Relaxed structures from a DFT study of the gas-phase oxidative addition Ir(C2H4)Cp + SiH2Cl2 → Ir(SiH2Cl)(C2H4)CpCl

They can include metastable forms and fragments. Learned potentials proposed many of the starting structures.

A free molecule (7 C, 2 Cl, 11 H, 1 Ir and 1 Si atoms, singlet), relaxed in ωB97X-D3(BJ):
22
pbc="F F F"
Ir 0.045 0.192 -0.295
C -1.811 -0.818 -0.712
H -1.977 -1.635 -0.004
H -2.669 -0.154 -0.841
C -0.912 -0.976 -1.798
H -1.066 -0.399 -2.713
H -0.384 -1.926 -1.925
C 2.305 0.428 -0.271
H 2.83 1.079 -0.969
C 2.029 -0.942 -0.463
H 2.33 -1.541 -1.321
C 1.211 -1.389 0.642
H 0.844 -2.402 0.8
C 1.064 -0.294 1.557
H 0.541 -0.326 2.512
C 1.702 0.852 0.968
H 1.77 1.849 1.401
Cl -0.445 2.052 -1.654
Si -1.524 1.457 0.88
H -0.893 2.66 1.476
H -2.763 1.842 0.178
Cl -2.227 0.39 2.551

The reactants' complex (7 C, 2 Cl, 11 H, 1 Ir and 1 Si atoms, singlet), relaxed in ωB97X-D3(BJ):
22
pbc="F F F"
Ir 0.133 0.397 -0.08
C 0.146 1.331 -1.944
H 1.14 1.652 -2.278
H -0.619 2.102 -2.1
C -0.232 -0.061 -2.083
H 0.478 -0.771 -2.526
H -1.272 -0.29 -2.356
C 1.894 -0.742 0.326
H 2.371 -1.385 -0.413
C 2.189 0.664 0.53
H 2.9 1.248 -0.054
C 1.419 1.132 1.633
H 1.425 2.133 2.058
C 0.603 0.027 2.057
H -0.137 0.069 2.856
C 0.951 -1.154 1.326
H 0.563 -2.157 1.488
Cl -2.44 -1.675 2.059
Si -2.814 -0.936 0.198
H -4.286 -0.864 0.079
H -2.21 -1.763 -0.849
Cl -2.204 1.041 0.073
